Relaxed crystal structures

Mg2NiZn (Fm-3m), relaxed in r2SCAN:
{"group": "Fm-3m", "cell": {"a": 6.242}, "sites": [["Mg", "8c", 0.25, 0.25, 0.25], ["Ni", "4a", 0, 0, 0], ["Zn", "4b", 0.5, 0.5, 0.5]]}

Mg2NiCu3 (R-3m), relaxed in r2SCAN:
{"group": "R-3m", "cell": {"a": 4.846, "c": 12.088}, "sites": [["Mg", "6c", 0, 0, 0.373], ["Ni", "3a", 0, 0, 0], ["Cu", "9d", 0.5, 0, 0.5]]}

Mg2Cu3Zn (P4332), relaxed in r2SCAN:
{"group": "P4_332", "cell": {"a": 7.016}, "sites": [["Mg", "8c", 0.4957, 0.4957, 0.4957], ["Cu", "12d", 0.125, 0.6248, 0.6252], ["Zn", "4a", 0.125, 0.125, 0.125]]}
